Relaxed structures from a DFT study of interstitial H near the interface of amorphous HfO2 on amorphous InGaZn4O7

They can include metastable forms and reference structures, such as a clean host or a free molecule. Learned potentials proposed many of the starting structures, and made any amorphous part.

A periodic cell (Ga11HHf40In11O157Zn44, net moment 1 μB), relaxed in r2SCAN:
264
Lattice="11 0 0 0 11 0 0 0 26.5684" pbc="T T T"
O 4.362 8.651 0.268
O 0.049 7.192 0.563
O 2.97 6.556 0.678
In 1.477 2.523 0.85
O 6.795 8.992 0.838
O 9.704 9.504 0.834
Zn 2.443 8.428 0.95
Zn 0.073 10.864 1.003
Zn 7.322 7.118 1.119
O 6.154 5.556 1.306
Zn 5.911 1.824 1.438
O 1.34 4.498 1.444
O 5.143 0.019 1.486
O 1.762 10.044 1.5
In 7.992 10.525 1.577
O 10.84 1.618 1.99
Zn 4.385 6.042 1.976
Zn 3.296 0.04 2.143
Zn 10.161 7.935 2.189
O 7.792 1.472 2.267
Zn 5.497 9.246 2.388
O 2.618 1.842 2.475
O 5.365 3.273 2.564
O 8.879 4.144 2.684
Zn 6.9 4.392 2.703
Ga 9.284 2.382 2.775
O 8.415 7.27 2.773
Zn 1.433 5.166 3.207
O 4.894 7.599 3.16
O 7.084 9.979 3.542
O 3.406 5.444 3.614
O 0.091 6.492 3.647
Zn 0.976 1.812 3.707
In 3.721 3.204 3.745
H 5.613 7.34 3.756
O 10.305 9.159 3.892
O 4.032 10.457 3.933
In 9.023 5.723 4.135
Zn 5.8 0.21 4.375
O 1.697 3.516 4.413
O 9.967 1.855 4.494
O 2.268 8.245 4.509
Zn 8.235 8.738 4.492
O 7.056 4.892 4.631
Ga 0.445 7.937 4.746
Zn 10.17 10.92 4.712
Ga 3.509 6.825 4.902
O 5.027 2.016 5.005
O 1.313 0.247 5.061
Ga 2.779 9.95 5.126
Zn 6.368 3.333 5.464
O 8.286 7.204 5.671
O 5.035 7.272 5.835
Zn 1.02 4.633 5.908
O 10.038 4.937 5.866
Zn 9.565 3.033 6.105
O 8.905 10.334 6.074
Zn 6.563 6.087 6.193
O 2.396 6.014 6.31
O 6.012 10.796 6.366
Ga 1.209 1.308 6.617
O 0.15 7.912 6.56
O 7.772 2.376 6.707
Zn 4.698 1.285 6.765
Zn 5.364 8.944 6.77
Ga 7.7 0.456 6.914
O 0.473 2.955 6.916
O 5.346 4.426 6.892
O 3.296 9.443 6.861
In 9.485 6.564 7.328
O 2.872 1.095 7.386
Zn 10.231 9.538 7.361
Zn 3.737 5.22 7.576
Zn 1.972 7.63 7.622
O 0.098 0.285 7.682
O 7.636 5.505 7.958
In 6.615 3.597 8.414
O 6.365 8.308 8.358
O 5.239 1.975 8.511
Ga 2.685 10.44 8.452
O 7.718 0.238 8.731
Zn 0.644 3.858 8.71
O 10.722 5.564 8.728
O 9.436 8.37 8.744
O 1.461 9.094 8.848
O 2.605 4.117 8.912
O 3.473 6.876 8.861
Zn 3.332 2.329 9.213
Ga 0.245 0.911 9.422
Zn 4.646 8.328 9.457
Zn 5.773 0.496 9.612
In 6.74 6.424 9.616
O 4.207 10.224 9.588
O 2.05 0.764 9.819
O 10.668 2.58 9.806
In 7.733 9.315 9.79
O 5.333 4.874 10.03
In 10.962 8.935 10.332
Zn 8.293 1.342 10.409
O 7.381 3.105 10.415
O 10.111 10.874 10.383
In 3.282 5.495 10.479
Ga 10.303 5.903 10.464
O 8.448 6.111 10.877
O 6.056 7.974 10.865
O 4.072 2.089 11.054
O 0.566 7.093 11.08
O 6.936 10.966 11.093
Zn 5.579 3.341 11.361
O 8.959 8.85 11.503
In 3.335 10.981 11.522
Zn 8.428 4.257 11.639
O 10.426 4.542 11.728
Zn 10.777 2.615 11.763
O 1.592 9.792 11.934
O 2.276 4.59 12.105
O 3.718 6.874 12.131
Zn 2.078 7.952 12.185
Zn 9.404 10.623 12.241
O 9.09 1.597 12.297
Zn 2.745 2.665 12.404
Zn 8.305 7.371 12.543
Ga 5.176 7.946 12.57
O 4.716 9.736 12.587
Zn 6.385 10.779 12.935
O 1.018 1.824 12.982
Zn 0.57 5.451 13.073
O 5.15 4.007 13.17
O 6.551 7.03 13.43
O 3.714 0.939 13.469
O 8.188 4.11 13.572
Zn 3.499 5.132 13.612
Zn 1.049 10.868 13.688
O 6.546 1.61 13.785
O 1.385 7.13 13.792
Ga 8.275 2.276 13.858
O 9.55 6.669 13.889
O 10.208 9.982 13.881
Zn 6.487 5.088 13.977
Zn 10.743 8.133 14.328
O 7.156 9.593 14.294
O 2.957 3.212 14.409
Zn 4.081 10.266 14.6
Hf 4.809 2.237 14.673
O 10.938 4.28 14.651
O 4.516 8.221 14.743
O 2.182 9.739 14.895
Hf 1.138 2.699 14.984
O 9.314 1.536 15.188
Hf 9.284 5.266 15.348
O 3.113 5.768 15.433
Hf 2.577 7.726 15.427
Hf 8.74 10.338 15.367
Hf 6.504 7.849 15.533
O 0.974 0.87 15.618
O 7.262 5.899 15.62
O 4.766 0.696 16.027
O 5.109 3.77 16.039
O 8.468 8.355 16.116
O 8.202 3.77 16.244
O 0.64 7.965 16.169
O 7.534 0.471 16.547
O 10.236 10.019 16.634
O 1.835 3.321 16.819
Hf 1.303 10.285 16.869
O 5.373 6.568 17.028
O 5.876 9.103 17.023
Hf 3.395 4.633 17.099
O 9.82 6.038 17.137
Hf 8.732 2.073 17.221
O 2.894 8.775 17.205
Hf 6.599 4.718 17.376
Hf 10.083 8.05 17.461
Hf 5.844 0.07 17.662
O 1.941 0.7 18.096
O 10.251 3.526 18.073
Hf 4.461 7.925 18.201
O 10.151 1.045 18.307
O 7.239 2.855 18.333
O 2.965 6.215 18.308
Hf 0.91 2.313 18.514
O 4.88 4.267 18.502
O 7.681 5.803 18.747
O 0.309 9.404 18.661
O 8.737 8.665 18.924
O 7.49 0.279 19.015
O 4.721 9.883 18.97
O 5.088 1.495 19.217
O 2.307 3.794 19.245
Hf 9.558 5.113 19.184
O 0.296 6.861 19.353
Hf 9.36 10.605 19.561
O 5.64 7.43 19.845
Hf 4.181 3.234 20.089
Hf 1.86 5.681 20.073
Hf 7.199 1.982 20.31
Hf 7.656 7.704 20.316
O 8.64 3.635 20.38
Hf 1.057 8.758 20.377
O 0.616 2.004 20.525
O 2.38 10.307 20.547
Hf 4.337 10.974 20.548
O 2.773 7.583 20.578
O 10.942 4.682 20.751
O 8.973 1.111 20.857
O 8.98 6.41 20.939
O 5.893 3.414 21.111
O 10.873 10.341 21.065
O 3.312 1.67 21.18
O 3.585 5.032 21.19
O 8.348 9.509 21.295
O 6.152 0.509 21.435
Hf 9.993 2.736 21.57
Hf 4.676 7.388 21.669
Hf 1.566 0.706 21.817
O 4.685 9.452 21.891
O 10.934 8.002 22.101
O 6.692 7.997 22.191
O 1.414 5.99 22.327
Hf 10.241 5.888 22.444
O 7.85 2.534 22.672
O 5.711 5.886 22.666
Hf 6.529 10.058 22.748
Hf 9.838 9.882 22.837
O 10.837 1.161 22.954
O 1.756 3.345 22.996
Hf 6.545 4.073 22.964
O 1.685 9.73 23.003
O 10.292 3.943 23.203
Hf 3.002 4.744 23.153
O 8.269 5.499 23.422
O 3.547 7.33 23.366
Hf 1.511 7.739 23.503
O 4.632 3.483 23.627
O 8.246 10.895 23.566
O 2.349 1.044 23.757
O 8.779 8.31 23.836
Hf 7.11 7.065 24.105
O 5.701 0.549 24.224
Hf 0.541 2.513 24.471
O 10.96 6.725 24.512
O 5.877 8.8 24.548
Hf 7.756 1.529 24.661
O 10.799 9.642 24.702
Hf 4.046 1.906 24.848
Zn 9.13 4.17 24.903
O 2.526 5.738 24.895
O 7.177 3.596 24.967
Hf 1.815 10.492 24.961
O 9.534 2.119 25.105
O 5.604 6.098 25.272
O 2.165 8.468 25.342
Hf 4.008 7.244 25.451
O 2.402 2.932 25.596
O 10.981 4.139 25.732
Hf 9.832 8.109 25.664
O 3.63 0.036 25.753
O 8.206 6.957 25.924
O 0.787 0.922 26.009
Hf 5.542 10.205 26.064
O 7.269 0.4 26.302
Zn 5.915 4.39 26.292
O 5.125 2.585 26.359
Hf 1.113 5.655 26.384

A periodic cell (Ga11HHf40In11O157Zn44, charge -1), relaxed in r2SCAN:
264
Lattice="11 0 0 0 11 0 0 0 26.5684" pbc="T T T"
O 4.43 8.583 0.079
O 3.026 6.41 0.583
O 0.049 7.162 0.561
In 1.51 2.559 0.832
O 6.833 8.966 0.808
O 9.717 9.507 0.914
Zn 0.054 10.889 0.991
O 1.856 10.09 1.064
O 6.172 5.468 1.228
Zn 7.327 7.078 1.165
Zn 2.704 8.388 1.185
Zn 5.874 1.754 1.429
O 1.298 4.513 1.473
O 5.193 10.918 1.515
In 7.955 10.508 1.595
O 10.859 1.619 2.009
Zn 4.527 6.222 2.008
Zn 3.326 0.016 2.079
Zn 10.264 7.959 2.194
O 7.795 1.445 2.3
O 2.624 1.843 2.452
Zn 5.591 8.89 2.456
O 5.403 3.182 2.604
O 8.887 4.136 2.631
Zn 6.893 4.359 2.659
O 8.552 7.244 2.748
Ga 9.286 2.376 2.754
O 3.803 8.021 2.758
H 6.067 7.272 2.877
Zn 1.536 5.234 3.209
O 7.029 9.942 3.545
O 3.499 5.504 3.632
Zn 0.982 1.863 3.704
In 3.726 3.229 3.726
O 0.158 6.525 3.694
O 10.264 9.191 3.934
O 3.898 10.651 3.976
In 9.049 5.685 4.088
Zn 5.728 0.198 4.321
Zn 8.155 8.605 4.337
O 1.715 3.557 4.417
O 9.934 1.899 4.495
Ga 3.587 7.225 4.462
O 7.081 4.839 4.585
Zn 10.102 10.96 4.717
Ga 0.356 7.963 4.839
O 2.132 8.403 4.826
O 1.238 0.358 5.109
O 4.967 2.073 5.06
Ga 2.718 10.118 5.209
Zn 6.315 3.358 5.473
O 8.181 7.178 5.644
O 4.962 7.474 5.644
Zn 0.971 4.658 5.909
O 9.981 4.956 5.851
Zn 6.405 6.185 5.883
Zn 9.501 3.064 6.087
O 8.908 10.467 6.144
O 6.019 10.865 6.33
O 2.202 6.013 6.46
O 10.954 7.918 6.622
Ga 1.145 1.377 6.671
O 7.729 2.444 6.741
Zn 5.357 9.021 6.747
Zn 4.616 1.238 6.764
Ga 7.657 0.533 6.941
O 0.372 2.995 6.939
O 5.372 4.611 6.87
O 3.422 9.749 6.895
In 9.383 6.551 7.317
Zn 10.127 9.58 7.396
O 2.803 1.254 7.465
Zn 3.684 5.299 7.471
Zn 1.769 7.469 7.71
O 0.15 0.257 7.754
O 7.701 5.466 8.093
O 6.325 8.342 8.343
In 6.58 3.662 8.403
O 5.235 2.028 8.476
Ga 2.644 10.467 8.481
Zn 0.645 3.923 8.71
O 10.734 5.645 8.725
O 7.673 0.277 8.757
O 9.361 8.404 8.793
O 1.476 9.041 8.843
O 2.601 4.146 8.922
O 3.481 6.89 8.886
Zn 3.314 2.36 9.201
Zn 4.61 8.362 9.437
Ga 0.243 0.941 9.468
Zn 5.728 0.568 9.626
In 6.728 6.464 9.614
O 4.192 10.257 9.617
O 10.699 2.621 9.818
In 7.675 9.353 9.821
O 2.034 0.74 9.874
O 5.354 4.887 10.044
In 10.933 8.959 10.32
Zn 8.258 1.349 10.441
O 7.369 3.113 10.417
O 10.096 10.899 10.405
In 3.308 5.494 10.465
Ga 10.269 5.935 10.46
O 8.428 6.139 10.907
O 6.04 8.003 10.858
O 4.079 2.095 11.033
O 6.882 0 11.109
O 0.515 7.129 11.101
Zn 5.583 3.345 11.364
O 8.921 8.893 11.526
In 3.333 10.974 11.538
Zn 8.411 4.273 11.63
O 10.413 4.563 11.714
Zn 10.768 2.641 11.778
O 1.584 9.783 11.936
O 2.281 4.591 12.087
O 3.717 6.877 12.124
Zn 2.066 7.943 12.177
O 9.085 1.606 12.308
Zn 9.416 10.639 12.27
Zn 2.746 2.663 12.389
Zn 8.311 7.395 12.561
Ga 5.172 7.944 12.58
O 4.715 9.732 12.608
O 1.019 1.817 12.966
Zn 6.384 10.78 12.961
Zn 0.563 5.452 13.061
O 5.145 4.008 13.167
O 6.554 7.026 13.425
O 3.719 0.938 13.458
O 8.183 4.106 13.56
Zn 3.484 5.122 13.614
Zn 1.057 10.856 13.691
O 6.548 1.617 13.797
O 1.4 7.11 13.789
Ga 8.28 2.276 13.884
O 9.561 6.664 13.886
O 10.22 9.968 13.892
Zn 6.483 5.085 13.975
Zn 10.76 8.118 14.342
O 7.176 9.587 14.294
O 2.951 3.202 14.388
O 10.936 4.261 14.622
Zn 4.088 10.259 14.611
Hf 4.807 2.237 14.679
O 4.532 8.204 14.741
O 2.197 9.715 14.882
Hf 1.136 2.683 14.98
O 9.339 1.527 15.192
Hf 9.285 5.248 15.333
O 3.119 5.747 15.44
Hf 2.596 7.706 15.428
Hf 8.758 10.314 15.388
Hf 6.521 7.84 15.539
O 1 0.844 15.599
O 7.27 5.885 15.609
O 4.77 0.684 16.02
O 5.106 3.76 16.04
O 8.483 8.337 16.121
O 8.204 3.745 16.226
O 0.664 7.941 16.167
O 7.541 0.466 16.535
O 10.264 9.987 16.641
O 1.842 3.296 16.801
Hf 1.326 10.265 16.868
O 5.398 6.572 17.02
O 5.891 9.104 17.021
Hf 3.393 4.62 17.123
O 9.829 6.014 17.105
Hf 8.742 2.058 17.236
O 2.918 8.773 17.191
Hf 6.616 4.713 17.378
Hf 10.123 8.014 17.482
Hf 5.855 0.073 17.67
O 1.966 0.679 18.091
O 10.266 3.504 18.056
Hf 4.484 7.924 18.197
O 10.177 1.02 18.292
O 7.255 2.867 18.336
O 2.983 6.223 18.306
Hf 0.921 2.286 18.515
O 4.9 4.271 18.499
O 7.706 5.807 18.731
O 0.365 9.371 18.662
O 8.769 8.664 18.917
O 7.52 0.299 18.997
O 4.728 9.883 18.971
O 5.093 1.485 19.198
O 2.331 3.793 19.197
Hf 9.592 5.106 19.174
O 0.271 6.805 19.281
Hf 9.378 10.598 19.585
O 5.658 7.425 19.826
Hf 4.199 3.217 20.081
Hf 1.849 5.664 20.073
Hf 7.232 1.994 20.326
Hf 7.684 7.684 20.299
O 8.675 3.64 20.372
Hf 1.095 8.783 20.398
O 0.653 1.979 20.514
O 2.771 7.559 20.6
O 2.416 10.303 20.638
Hf 4.376 10.97 20.571
O 10.971 4.659 20.727
O 9.01 1.129 20.837
O 9.002 6.393 20.932
O 5.907 3.415 21.093
O 10.897 10.344 21.069
O 3.36 1.665 21.206
O 3.561 4.962 21.189
O 8.377 9.515 21.285
O 6.191 0.516 21.415
Hf 10.04 2.747 21.564
Hf 4.716 7.377 21.668
Hf 1.598 0.732 21.893
O 4.756 9.44 21.882
O 10.982 7.967 22.059
O 6.748 7.97 22.158
O 1.421 5.925 22.304
Hf 10.232 5.901 22.473
O 7.863 2.541 22.635
O 5.757 5.874 22.593
Hf 6.65 10.029 22.696
O 1.713 3.168 22.887
Hf 9.962 9.87 22.901
O 10.832 1.151 22.954
Hf 6.545 4.07 22.962
Hf 2.922 4.604 23.116
O 1.543 9.722 23.088
O 10.315 3.952 23.198
O 8.295 5.487 23.436
O 3.6 7.356 23.356
Hf 1.566 7.691 23.483
O 8.326 10.89 23.548
O 4.625 3.467 23.601
O 2.357 0.958 23.84
O 8.885 8.267 23.8
Hf 7.153 7.08 24.111
O 5.757 0.598 24.198
Hf 0.53 2.473 24.495
O 10.972 6.728 24.49
O 6.116 8.896 24.476
Hf 7.762 1.502 24.638
Hf 4.078 1.859 24.828
O 2.456 5.694 24.777
O 10.749 9.727 24.845
O 7.175 3.561 24.941
Zn 9.141 4.156 24.899
O 9.539 2.128 25.104
Hf 1.841 10.424 25.144
O 5.639 6.082 25.191
O 2.142 8.373 25.321
Hf 3.964 7.119 25.433
O 2.421 2.965 25.537
O 0.002 4.13 25.731
Hf 9.859 8.102 25.687
O 3.714 0.022 25.755
O 8.213 6.979 25.934
O 0.794 0.981 26.035
Hf 5.604 10.168 26.05
Zn 5.905 4.346 26.244
O 7.308 0.408 26.303
O 5.1 2.558 26.369
Hf 1.139 5.657 26.379

A periodic cell (Ga11HHf40In11O157Zn44, net moment 1 μB), relaxed in r2SCAN:
264
Lattice="11 0 0 0 11 0 0 0 26.5684" pbc="T T T"
O 4.384 8.612 0.159
O 10.944 7.105 0.54
O 2.941 6.477 0.657
In 1.445 2.494 0.834
O 6.777 8.961 0.886
O 9.709 9.481 0.856
Zn 7.341 7.098 1.105
Zn 0.148 10.768 1.053
O 6.171 5.542 1.312
Zn 5.913 1.778 1.407
O 1.265 4.46 1.445
Zn 2.837 8.347 1.448
O 1.849 9.947 1.503
O 5.154 10.971 1.509
In 7.987 10.49 1.589
Zn 4.421 6.011 1.949
O 10.84 1.556 2.022
Zn 3.313 0.051 2.147
Zn 10.154 7.913 2.16
O 7.788 1.404 2.355
Zn 5.499 9.144 2.435
O 2.611 1.849 2.461
O 5.41 3.222 2.565
O 8.891 4.112 2.684
Zn 6.92 4.361 2.694
Ga 9.287 2.346 2.788
O 8.416 7.252 2.779
O 4.243 7.774 2.912
Zn 1.42 5.142 3.185
O 3.421 5.387 3.555
O 0.112 6.521 3.634
O 7.002 9.902 3.579
Zn 0.979 1.831 3.706
In 3.733 3.197 3.71
O 10.239 9.191 3.893
O 3.998 10.587 4.002
In 9.042 5.716 4.115
Zn 5.8 0.257 4.351
O 1.709 3.524 4.419
O 9.969 1.891 4.526
O 2.164 8.377 4.54
Zn 8.251 8.738 4.488
O 7.082 4.91 4.622
Ga 3.458 6.97 4.588
H 5.619 7.769 4.706
Ga 0.378 7.978 4.747
Zn 10.158 10.956 4.73
O 5.034 2.083 5.023
O 1.27 0.291 5.088
Ga 2.748 10.039 5.159
Zn 6.383 3.369 5.464
O 5.148 7.477 5.506
O 8.273 7.215 5.687
Zn 1.075 4.703 5.883
O 10.076 4.993 5.858
Zn 9.59 3.094 6.11
O 8.896 10.37 6.089
O 2.492 6.13 6.181
Zn 6.65 6.079 6.217
O 6.027 10.882 6.36
Ga 1.189 1.368 6.629
O 0.127 7.944 6.566
O 7.788 2.439 6.726
Zn 4.686 1.334 6.756
Zn 5.359 9.095 6.847
Ga 7.717 0.518 6.923
O 0.501 3.032 6.916
O 5.387 4.575 6.884
O 3.335 9.449 6.865
In 9.508 6.603 7.338
O 2.862 1.093 7.364
Zn 10.232 9.59 7.379
Zn 3.708 5.266 7.521
Zn 2.005 7.695 7.55
O 0.057 0.363 7.686
O 7.684 5.527 7.994
O 6.333 8.303 8.32
In 6.62 3.643 8.419
O 5.228 2.038 8.495
Ga 2.689 10.474 8.46
O 7.698 0.272 8.736
Zn 0.65 3.9 8.714
O 10.738 5.604 8.736
O 9.418 8.413 8.746
O 3.469 6.913 8.821
O 1.436 9.147 8.795
O 2.622 4.16 8.872
Zn 3.329 2.372 9.218
Ga 0.248 0.953 9.432
Zn 4.636 8.344 9.476
Zn 5.761 0.563 9.62
In 6.757 6.448 9.634
O 4.215 10.252 9.579
O 2.058 0.804 9.812
O 10.687 2.625 9.815
In 7.716 9.349 9.798
O 5.345 4.904 10.027
In 10.961 8.97 10.321
Zn 8.289 1.364 10.425
O 7.385 3.132 10.416
O 10.113 10.911 10.384
In 3.29 5.53 10.456
Ga 10.315 5.934 10.473
O 8.461 6.136 10.888
O 6.075 8.021 10.851
O 4.088 2.108 11.043
O 6.921 0.001 11.093
O 0.574 7.135 11.063
Zn 5.587 3.37 11.366
In 3.343 0.003 11.525
O 8.96 8.883 11.499
Zn 8.441 4.279 11.641
O 10.44 4.57 11.731
Zn 10.778 2.642 11.774
O 1.595 9.818 11.911
O 2.299 4.61 12.086
O 3.728 6.926 12.07
Zn 2.081 7.978 12.173
Zn 9.421 10.646 12.249
O 9.093 1.617 12.301
Zn 2.751 2.679 12.398
Zn 8.323 7.404 12.552
Ga 5.182 7.969 12.58
O 4.727 9.76 12.581
Zn 6.395 10.798 12.943
O 1.026 1.834 12.971
Zn 0.58 5.461 13.082
O 5.151 4.023 13.17
O 6.564 7.038 13.41
O 3.715 0.953 13.46
O 8.192 4.119 13.566
Zn 3.494 5.122 13.622
Zn 1.055 10.878 13.686
O 6.549 1.628 13.789
O 1.403 7.135 13.773
Ga 8.279 2.287 13.871
O 9.564 6.675 13.886
O 10.219 9.985 13.877
Zn 6.492 5.101 13.969
Zn 10.758 8.137 14.332
O 7.173 9.596 14.28
O 2.955 3.217 14.397
O 10.939 4.28 14.639
Zn 4.085 10.275 14.596
Hf 4.81 2.246 14.679
O 4.528 8.215 14.708
O 2.191 9.733 14.875
Hf 1.139 2.7 14.984
O 9.325 1.537 15.188
Hf 9.284 5.265 15.341
O 3.111 5.766 15.435
Hf 2.589 7.725 15.417
Hf 8.751 10.334 15.371
Hf 6.516 7.852 15.527
O 0.988 0.864 15.601
O 7.266 5.901 15.61
O 4.766 0.694 16.017
O 5.102 3.773 16.04
O 8.474 8.352 16.113
O 8.197 3.764 16.23
O 0.654 7.945 16.157
O 7.537 0.467 16.539
O 10.256 10.003 16.622
O 1.836 3.319 16.81
Hf 1.317 10.281 16.864
O 5.377 6.571 17.011
O 5.877 9.105 17.008
Hf 3.388 4.64 17.119
O 9.817 6.028 17.124
Hf 8.731 2.072 17.224
O 2.909 8.78 17.185
Hf 6.599 4.716 17.372
Hf 10.104 8.034 17.465
Hf 5.845 0.072 17.662
O 1.948 0.698 18.084
O 10.248 3.515 18.062
Hf 4.47 7.923 18.19
O 10.153 1.031 18.295
O 7.238 2.86 18.329
O 2.971 6.23 18.317
Hf 0.908 2.304 18.511
O 4.884 4.269 18.501
O 0.337 9.388 18.643
O 7.68 5.811 18.738
O 8.751 8.659 18.918
O 7.491 0.283 19.004
O 4.731 9.877 18.967
O 5.085 1.488 19.207
O 2.31 3.797 19.223
Hf 9.561 5.107 19.181
O 0.277 6.837 19.316
Hf 9.356 10.601 19.562
O 5.628 7.411 19.831
Hf 4.181 3.225 20.085
Hf 1.836 5.668 20.084
Hf 7.199 1.98 20.315
Hf 7.653 7.682 20.294
O 8.641 3.629 20.377
Hf 1.062 8.764 20.375
O 0.624 1.989 20.513
O 2.744 7.564 20.618
O 2.386 10.305 20.558
Hf 4.346 10.963 20.555
O 10.939 4.665 20.733
O 8.975 1.111 20.847
O 8.971 6.394 20.935
O 5.89 3.408 21.107
O 10.867 10.334 21.051
O 3.324 1.662 21.184
O 3.571 5.001 21.19
O 8.336 9.508 21.286
O 6.153 0.508 21.43
Hf 10.005 2.732 21.561
Hf 4.678 7.362 21.668
Hf 1.573 0.707 21.835
O 4.697 9.431 21.887
O 10.942 7.976 22.061
O 6.697 7.971 22.16
O 1.397 5.932 22.311
Hf 10.211 5.884 22.465
O 7.843 2.519 22.67
O 5.731 5.87 22.65
Hf 6.576 10.026 22.715
Hf 9.867 9.858 22.84
O 10.828 1.141 22.942
O 1.727 3.252 22.951
Hf 6.533 4.053 22.971
O 1.637 9.713 22.999
Hf 2.952 4.674 23.139
O 10.29 3.928 23.195
O 8.265 5.473 23.436
O 3.559 7.278 23.362
Hf 1.529 7.705 23.457
O 4.615 3.466 23.625
O 8.266 10.871 23.567
O 2.348 0.988 23.78
O 8.818 8.255 23.78
Hf 7.094 7.059 24.093
O 5.714 0.575 24.234
Hf 0.529 2.461 24.477
O 10.952 6.707 24.473
O 6.023 8.868 24.506
Hf 7.748 1.5 24.653
O 10.772 9.657 24.724
Hf 4.046 1.876 24.849
Zn 9.125 4.135 24.893
O 2.463 5.668 24.86
O 7.17 3.568 24.973
Hf 1.827 10.422 24.995
O 9.534 2.085 25.104
O 5.583 6.104 25.26
O 2.139 8.405 25.283
Hf 3.905 7.166 25.472
O 2.382 2.901 25.581
Hf 9.837 8.086 25.634
O 10.97 4.101 25.721
O 3.649 0.013 25.76
O 8.18 6.979 25.906
O 0.8 0.865 26.047
Hf 5.55 10.181 26.051
O 7.265 0.402 26.334
Zn 5.895 4.389 26.268
O 5.094 2.593 26.372
Hf 1.08 5.635 26.384
